Relaxed point defects in NaAlO2 (R-3m)

Each is one defect in a periodic cell, named by the atoms that it adds and removes. Nearby atoms may have rearranged, and its site needn't be the most stable one. Unless it was free, the lattice is the bulk crystal's, which may come from another functional.

Sr in place of one Na atom (Al38Na37O76Sr, charge +1), relaxed in r2SCAN:
152
Lattice="-10.0291 -7.4447 0 -11.4619 4.9631 0 -2.8655 -6.6175 -10.5613" pbc="T T T"
Na -17.201 -11.576 -10.559
Na -18.607 -9.1 -10.56
Na -15.768 -9.083 -10.56
Na -20.05 -6.613 -10.559
Na -17.202 -6.633 -10.56
Na -14.327 -6.627 -10.559
O -15.766 -10.751 -8.912
O -12.894 -10.77 -8.916
O -10.022 -10.751 -8.914
O -22.898 -8.258 -8.883
O -20.052 -8.268 -8.912
O -17.192 -8.272 -8.917
O -14.326 -8.276 -8.92
O -11.461 -8.277 -8.924
O -8.593 -8.269 -8.924
O -18.622 -5.788 -8.92
O -15.759 -5.797 -8.912
O -12.895 -5.797 -8.914
O -10.033 -5.789 -8.924
O -7.169 -5.786 -8.914
O -4.323 -5.777 -8.883
O -17.179 -3.301 -8.915
O -14.327 -3.338 -8.883
O -11.475 -3.301 -8.915
O -8.6 -3.307 -8.92
Al -17.196 -9.923 -7.916
Al -14.333 -9.922 -7.916
Al -11.456 -9.921 -7.918
Al -15.761 -7.45 -7.916
Al -12.893 -7.45 -7.92
Al -21.471 -7.434 -7.9
Al -18.62 -7.443 -7.916
Al -10.029 -7.445 -7.922
Al -7.171 -7.442 -7.917
Al -20.054 -4.959 -7.92
Al -17.194 -4.97 -7.915
Al -14.328 -4.986 -7.9
Al -11.46 -4.971 -7.917
Al -8.602 -4.962 -7.92
Al -5.75 -4.952 -7.901
Al -2.865 -4.936 -7.856
Al -15.783 -2.496 -7.856
Al -12.871 -2.495 -7.856
Al -10.022 -2.479 -7.915
O -15.762 -9.1 -6.917
O -12.895 -9.105 -6.925
O -10.026 -9.096 -6.921
O -22.919 -6.61 -6.902
O -20.051 -6.612 -6.914
O -17.192 -6.619 -6.917
O -14.326 -6.627 -6.914
O -11.461 -6.621 -6.921
O -8.601 -6.616 -6.921
O -5.74 -6.617 -6.902
O -18.621 -4.133 -6.925
O -15.763 -4.145 -6.9
O -12.89 -4.144 -6.902
O -10.033 -4.133 -6.925
O -7.172 -4.132 -6.914
O -4.304 -4.13 -6.901
O -14.327 -1.655 -6.904
O -11.453 -1.652 -6.9
O -8.595 -1.653 -6.917
Na -14.332 -8.28 -5.286
Na -11.466 -8.277 -5.299
Na -8.589 -8.273 -5.299
Na -21.485 -5.791 -5.289
Na -18.616 -5.791 -5.286
Na -15.756 -5.799 -5.275
Na -12.898 -5.795 -5.289
Na -10.032 -5.784 -5.299
Na -7.166 -5.785 -5.289
Na -17.191 -3.314 -5.272
Na -14.325 -3.316 -5.262
Na -11.458 -3.304 -5.272
Na -8.6 -3.3 -5.286
Na -5.74 -3.308 -5.275
Na -2.871 -3.308 -5.272
Na -15.767 -0.826 -5.262
Na -12.89 -0.822 -5.262
Na -10.024 -0.819 -5.275
Na -7.164 -0.827 -5.281
O -12.903 -7.447 -3.661
O -10.029 -7.444 -3.657
O -20.052 -4.969 -3.661
O -11.466 -4.955 -3.659
O -8.594 -4.954 -3.661
O -18.616 -2.482 -3.659
O -1.437 -2.489 -3.659
O -15.761 -7.446 -3.645
O -17.184 -4.967 -3.647
O -14.323 -4.966 -3.636
O -5.735 -4.966 -3.636
O -15.756 -2.482 -3.64
O -12.895 -2.477 -3.64
O -10.03 -2.472 -3.648
O -7.164 -2.48 -3.645
O -4.305 -2.487 -3.647
O -14.33 -0.003 -3.64
O -11.462 0.006 -3.636
O -8.595 0 -3.644
Al -11.485 -6.604 -2.705
Al -8.573 -6.603 -2.705
Al -21.49 -4.162 -2.704
Al -18.607 -4.147 -2.661
Al -10.029 -4.113 -2.661
Al -2.885 -1.665 -2.661
Al -14.334 -6.621 -2.646
Al -15.754 -4.137 -2.641
Al -12.896 -4.128 -2.644
Al -7.162 -4.128 -2.646
Al -4.302 -4.14 -2.641
Al -17.185 -1.657 -2.644
Al -14.327 -1.654 -2.639
Al -5.736 -1.656 -2.646
Al -11.464 -1.649 -2.641
Al -8.595 -1.649 -2.646
Al -12.9 0.823 -2.644
Al -10.023 0.823 -2.646
Al -7.16 0.824 -2.646
O -10.029 -5.76 -1.679
O -20.033 -3.323 -1.679
O -1.458 -0.841 -1.678
O -15.757 -5.792 -1.641
O -12.881 -5.798 -1.646
O -7.177 -5.798 -1.646
O -17.187 -3.313 -1.647
O -14.323 -3.31 -1.638
O -11.461 -3.302 -1.647
O -8.597 -3.302 -1.649
O -5.734 -3.311 -1.641
O -15.764 -0.83 -1.638
O -12.895 -0.822 -1.638
O -10.03 -0.823 -1.641
O -7.164 -0.827 -1.644
O -4.304 -0.831 -1.649
O -14.333 1.652 -1.647
O -11.462 1.671 -1.646
O -8.59 1.652 -1.649
Na -11.512 -4.875 -0.001
Na -8.545 -4.875 0
Na -18.523 -2.482 0
Na -10.029 -2.472 -0.002
Na -7.154 -2.466 -0.001
Na -4.306 -2.486 -0.002
Na -8.588 -0.016 -0.001
Na -5.749 0.001 -0.001
Na -2.967 0 0
Sr 0.001 0 -0.001
Na -12.945 2.394 0.001
Na -9.978 2.393 0.001
Na -7.155 2.477 -0.002

Sr in place of one Na atom (Al38Na37O76Sr, atomic moments summing to 0.5 μB), relaxed in r2SCAN:
152
Lattice="-10.0291 -7.4447 0 -11.4619 4.9631 0 -2.8655 -6.6175 -10.5613" pbc="T T T"
Na -17.2 -11.576 -10.559
Na -20.051 -6.614 -10.559
Na -14.328 -6.625 -10.559
O -15.761 -10.753 -8.908
O -12.895 -10.765 -8.908
O -10.027 -10.755 -8.909
O -22.909 -8.264 -8.855
O -20.057 -8.272 -8.907
O -17.193 -8.272 -8.919
O -14.328 -8.274 -8.92
O -11.462 -8.275 -8.922
O -8.593 -8.269 -8.922
O -18.622 -5.79 -8.92
O -15.76 -5.791 -8.908
O -12.896 -5.791 -8.909
O -10.033 -5.788 -8.922
O -7.164 -5.788 -8.909
O -4.313 -5.781 -8.856
O -17.182 -3.304 -8.907
O -14.327 -3.325 -8.856
O -11.471 -3.303 -8.907
O -8.598 -3.306 -8.92
Al -17.194 -9.923 -7.917
Al -14.33 -9.919 -7.911
Al -11.459 -9.921 -7.912
Al -21.477 -7.437 -7.893
Al -18.622 -7.445 -7.917
Al -15.762 -7.448 -7.917
Al -12.895 -7.449 -7.92
Al -10.029 -7.445 -7.922
Al -7.169 -7.446 -7.912
Al -20.055 -4.961 -7.92
Al -17.198 -4.968 -7.91
Al -14.328 -4.979 -7.894
Al -11.458 -4.968 -7.911
Al -8.6 -4.961 -7.92
Al -5.744 -4.954 -7.894
Al -10.022 -2.483 -7.909
Al -2.866 -4.935 -7.848
Al -15.785 -2.496 -7.848
Al -12.869 -2.496 -7.848
O -15.762 -9.097 -6.918
O -12.895 -9.097 -6.919
O -10.026 -9.097 -6.923
O -22.919 -6.607 -6.892
O -20.053 -6.616 -6.915
O -17.193 -6.62 -6.918
O -14.328 -6.622 -6.915
O -11.462 -6.62 -6.924
O -8.6 -6.616 -6.924
O -5.743 -6.618 -6.892
O -18.627 -4.137 -6.918
O -15.766 -4.147 -6.891
O -12.888 -4.146 -6.891
O -10.028 -4.136 -6.918
O -7.168 -4.132 -6.915
O -4.305 -4.124 -6.891
O -14.328 -1.655 -6.885
O -11.449 -1.655 -6.89
O -8.594 -1.654 -6.918
Na -14.336 -8.276 -5.288
Na -11.467 -8.277 -5.306
Na -8.59 -8.274 -5.305
Na -21.483 -5.793 -5.291
Na -18.618 -5.797 -5.288
Na -15.762 -5.8 -5.273
Na -12.901 -5.796 -5.291
Na -10.031 -5.784 -5.306
Na -7.165 -5.782 -5.291
Na -17.191 -3.317 -5.271
Na -14.325 -3.315 -5.256
Na -11.455 -3.303 -5.27
Na -8.595 -3.299 -5.288
Na -5.739 -3.303 -5.274
Na -2.874 -3.306 -5.271
Na -15.767 -0.825 -5.256
Na -12.89 -0.822 -5.256
Na -10.02 -0.823 -5.273
Na -7.164 -0.827 -5.281
O -12.908 -7.444 -3.672
O -10.029 -7.444 -3.676
O -20.052 -4.975 -3.671
O -11.469 -4.954 -3.67
O -8.591 -4.952 -3.671
O -18.613 -2.481 -3.67
O -1.437 -2.492 -3.669
O -15.763 -7.445 -3.643
O -17.188 -4.967 -3.646
O -14.329 -4.963 -3.644
O -5.73 -4.962 -3.644
O -15.757 -2.483 -3.638
O -12.895 -2.479 -3.638
O -10.028 -2.476 -3.647
O -7.163 -2.479 -3.644
O -4.303 -2.483 -3.647
O -14.33 -0.002 -3.638
O -11.461 -0.002 -3.643
O -8.594 -0.002 -3.643
Al -14.334 -6.616 -2.652
Al -11.488 -6.603 -2.714
Al -8.571 -6.603 -2.713
Al -21.491 -4.164 -2.713
Al -18.612 -4.145 -2.668
Al -12.899 -4.132 -2.65
Al -10.029 -4.12 -2.668
Al -7.159 -4.131 -2.652
Al -2.88 -1.662 -2.668
Al -10.027 0.82 -2.651
Al -15.756 -4.138 -2.641
Al -4.302 -4.138 -2.641
Al -17.187 -1.653 -2.65
Al -14.327 -1.654 -2.64
Al -11.462 -1.65 -2.641
Al -8.595 -1.651 -2.644
Al -5.735 -1.654 -2.645
Al -12.897 0.822 -2.649
Al -7.162 0.823 -2.645
O -12.885 -5.796 -1.655
O -10.03 -5.773 -1.706
O -7.174 -5.795 -1.655
O -20.044 -3.318 -1.705
O -17.193 -3.311 -1.653
O -11.461 -3.308 -1.653
O -8.597 -3.308 -1.654
O -4.299 -0.827 -1.655
O -1.448 -0.835 -1.707
O -14.33 1.656 -1.653
O -11.461 1.666 -1.654
O -8.595 1.654 -1.653
O -15.758 -5.793 -1.642
O -14.323 -3.31 -1.64
O -5.735 -3.309 -1.642
O -15.764 -0.83 -1.64
O -12.895 -0.824 -1.64
O -10.028 -0.825 -1.641
O -7.164 -0.827 -1.643
Na -11.511 -4.88 -0.001
Na -8.548 -4.88 -0.001
Na -18.529 -2.482 0
Na -15.744 -2.483 0
Na -12.901 -2.467 0
Na -10.028 -2.474 -0.002
Na -7.154 -2.469 0
Na -4.306 -2.484 -0.002
Na -14.337 -0.013 0
Na -8.59 -0.014 -0.001
Na -5.747 0.002 0
Na -2.962 0 0
Sr 0 0 -0.001
Na -12.944 2.398 0.001
Na -9.98 2.398 0.001
Na -7.157 2.477 -0.002
